Relaxed structures: R-3m SrSn2As2(0001) on R-3m BaTiF6(11-20)

6 cells of SrSn2As2(0001) on 3 of BaTiF6(11-20), with [10-10] along [0001]; the film is strained by +0.3% and −2.0% in the plane and +1.1% along its normal. The learned potential PET-MAD placed the film on the substrate, for up to three pairs of terminations. DFT then relaxed up to 6 Å on each side of the interface, with the rest of the substrate held and the rest of the film rigid, and the same atoms of each slab alone.

The interface (24 As, 15 Ba, 90 F, 24 Sn, 12 Sr and 15 Ti atoms), relaxed in r2SCAN+rVV10:
180
Lattice="3.5257 6.2508 0 -11.082 6.2508 0 0 0 50.4" pbc="T T F"
F 0.609 2.34 7.347
F -6.825 3.907 7.34
F -1.955 3.907 7.34
F -5.604 8.591 7.347
F -0.735 8.591 7.347
F -8.168 10.158 7.34
F -2.24 1.442 8.546
Ti -3.104 3.125 8.534
F -8.453 7.693 8.546
F -3.584 7.693 8.546
Ti -9.317 9.376 8.534
Ti -4.447 9.376 8.534
F -3.97 4.807 8.552
F 0.899 4.808 8.552
F -5.314 11.058 8.552
Ba -11.08 6.251 8.75
Ba -6.211 6.252 8.75
Ba -1.342 6.252 8.75
F -4.253 2.492 9.915
F 0.617 2.492 9.915
F -1.95 3.761 9.909
F -5.596 8.743 9.915
F -8.163 10.012 9.909
F -3.294 10.012 9.909
F -9.845 5.633 11.055
F -4.976 5.633 11.055
F -0.107 5.633 11.055
F -7.453 6.868 11.053
F -2.584 6.868 11.053
F 2.286 6.868 11.053
Ba -5.541 3.125 12.343
Ba -0.672 3.125 12.343
F -7.902 4.532 12.343
F -3.033 4.532 12.343
F 1.837 4.532 12.343
Ti -8.647 6.251 12.343
Ti -3.778 6.251 12.343
Ti 1.091 6.251 12.343
F -9.393 7.97 12.343
F -4.524 7.97 12.343
F 0.346 7.97 12.343
Ba -6.885 9.376 12.343
F -9.854 5.633 13.636
F -4.984 5.633 13.636
F -0.115 5.633 13.636
F -7.441 6.869 13.636
F -2.572 6.869 13.636
F 2.297 6.869 13.636
F -4.313 2.507 14.722
F 0.557 2.507 14.722
F -1.9 3.744 14.722
F -5.656 8.758 14.722
F -8.113 9.994 14.722
F -3.244 9.994 14.722
Ba 0 0 16.016
F -2.361 1.406 16.016
Ti -3.106 3.125 16.016
Ti 1.763 3.125 16.016
F -3.852 4.844 16.016
F 1.017 4.844 16.016
Ba -6.213 6.251 16.016
Ba -1.343 6.251 16.016
F -8.574 7.657 16.016
F -3.704 7.657 16.016
Ti -4.45 9.376 16.016
F -5.195 11.095 16.016
F -4.313 2.507 17.309
F 0.557 2.507 17.309
F -1.9 3.744 17.309
F -5.656 8.758 17.309
F -8.113 9.994 17.309
F -3.244 9.994 17.309
F -9.854 5.633 18.395
F -4.984 5.633 18.395
F -0.115 5.633 18.395
F -7.441 6.869 18.395
F -2.572 6.869 18.395
F 2.297 6.869 18.395
Ba -5.543 3.134 19.73
Ba -0.674 3.123 19.729
F -7.902 4.541 19.685
F -3.018 4.544 19.703
F 1.851 4.549 19.716
Ti -8.649 6.253 19.67
Ti -3.774 6.253 19.666
Ti 1.085 6.254 19.666
F -9.395 7.965 19.679
F -4.532 7.961 19.695
F 0.325 7.962 19.699
Ba -6.883 9.375 19.714
F -9.858 5.622 20.976
F -4.967 5.621 20.983
F -0.111 5.618 20.986
F -7.446 6.885 20.978
F -2.585 6.89 20.99
F 2.262 6.894 20.994
F 0.605 2.418 22.073
F -5.568 8.757 22.129
F -3.303 10.093 22.089
F -4.273 2.525 22.174
F -1.928 3.735 22.156
F -8.163 9.942 22.157
Ba 3.441 6.17 23.238
Ba -6.149 6.318 23.242
Ba -1.329 6.258 23.256
Ti -3.1 3.149 23.526
F 0.888 4.722 23.488
F -3.87 4.881 23.489
F -8.462 7.62 23.464
F -3.52 7.792 23.506
Ti -9.355 9.271 23.466
Ti -4.424 9.452 23.466
F -5.376 11.065 23.475
F -2.337 1.412 23.55
F 0.52 2.176 24.596
F -6.783 4.078 24.617
F -1.887 3.861 24.719
F -5.526 8.677 24.725
F -4.308 2.507 24.753
F -8.264 9.978 24.765
Sn 0.363 3.157 27.392
Sn -3.35 5.218 27.385
Sn 0.287 7.225 27.405
Sn -7.058 7.263 27.369
Sn -3.387 9.3 27.389
Sn -7.105 11.478 27.392
As -2.103 3.119 28.763
As -5.775 5.193 28.794
As -2.123 7.249 28.848
As -9.454 7.304 28.812
As -5.868 9.36 28.753
As 1.579 5.207 28.851
Sr -8.196 5.207 30.748
Sr -0.798 1.065 30.766
Sr -4.5 3.132 30.766
Sr -0.874 5.194 30.772
Sr -4.581 7.296 30.751
Sr -8.262 9.379 30.775
As 0.385 3.142 32.769
As -3.31 5.226 32.769
As -7.003 7.309 32.769
As 0.3 7.309 32.769
As -3.394 9.393 32.769
As -7.088 11.476 32.769
Sn -2.049 3.138 34.143
Sn -5.743 5.222 34.143
Sn 1.561 5.222 34.143
Sn -9.437 7.305 34.143
Sn -2.133 7.305 34.143
Sn -5.827 9.389 34.143
Sn -0.782 1.067 36.414
Sn -4.476 3.151 36.414
Sn -8.17 5.235 36.414
Sn -0.866 5.235 36.414
Sn -4.56 7.318 36.414
Sn -8.254 9.402 36.414
As 0.393 3.15 37.786
As -3.301 5.234 37.786
As -6.995 7.317 37.786
As 0.309 7.317 37.786
As -3.385 9.401 37.786
As -7.079 11.485 37.786
Sr -2.036 3.163 39.779
Sr -5.73 5.247 39.779
Sr 1.573 5.247 39.779
Sr -9.424 7.33 39.779
Sr -2.12 7.33 39.779
Sr -5.814 9.414 39.779
As -0.771 1.092 41.719
As -4.465 3.175 41.719
As -8.159 5.259 41.719
As -0.855 5.259 41.719
As -4.549 7.342 41.719
As -8.243 9.426 41.719
Sn 0.41 3.182 43.122
Sn -3.284 5.266 43.122
Sn -6.979 7.35 43.122
Sn 0.325 7.35 43.122
Sn -3.369 9.433 43.122
Sn -7.063 11.517 43.122

The strained slab of R-3m SrSn2As2(0001) alone (24 As, 24 Sn and 12 Sr atoms), relaxed in r2SCAN+rVV10:
60
Lattice="3.5257 6.2508 0 -11.082 6.2508 0 0 0 28.8" pbc="T T F"
Sn 0.36 3.099 6.521
Sn -3.334 5.182 6.52
Sn -7.028 7.266 6.521
Sn 0.276 7.266 6.52
Sn -3.418 9.349 6.521
Sn -7.112 11.433 6.521
As -2.07 3.107 7.924
As -5.764 5.191 7.924
As 1.54 5.191 7.924
As -9.458 7.274 7.924
As -2.154 7.274 7.924
As -5.848 9.358 7.924
Sr -0.802 1.038 9.899
Sr -4.496 3.121 9.899
Sr -8.19 5.205 9.899
Sr -0.886 5.205 9.899
Sr -4.581 7.289 9.899
Sr -8.275 9.372 9.899
As 0.38 3.134 11.89
As -3.314 5.218 11.89
As -7.008 7.302 11.89
As 0.296 7.302 11.89
As -3.398 9.385 11.89
As -7.092 11.469 11.89
Sn -2.053 3.131 13.263
Sn -5.747 5.214 13.263
Sn 1.557 5.214 13.263
Sn -9.441 7.298 13.263
Sn -2.137 7.298 13.263
Sn -5.831 9.381 13.263
Sn -0.786 1.06 15.534
Sn -4.48 3.143 15.534
Sn -8.174 5.227 15.534
Sn -0.87 5.227 15.534
Sn -4.564 7.311 15.534
Sn -8.258 9.394 15.534
As 0.389 3.143 16.906
As -3.305 5.226 16.906
As -6.999 7.31 16.906
As 0.305 7.31 16.906
As -3.389 9.393 16.906
As -7.083 11.477 16.906
Sr -2.04 3.156 18.899
Sr -5.734 5.239 18.899
Sr 1.569 5.239 18.899
Sr -9.428 7.323 18.899
Sr -2.125 7.323 18.899
Sr -5.819 9.406 18.899
As -0.775 1.084 20.84
As -4.469 3.168 20.84
As -8.163 5.251 20.84
As -0.859 5.251 20.84
As -4.553 7.335 20.84
As -8.247 9.418 20.84
Sn 0.405 3.175 22.242
Sn -3.289 5.258 22.242
Sn -6.983 7.342 22.242
Sn 0.321 7.342 22.242
Sn -3.373 9.425 22.242
Sn -7.067 11.509 22.242
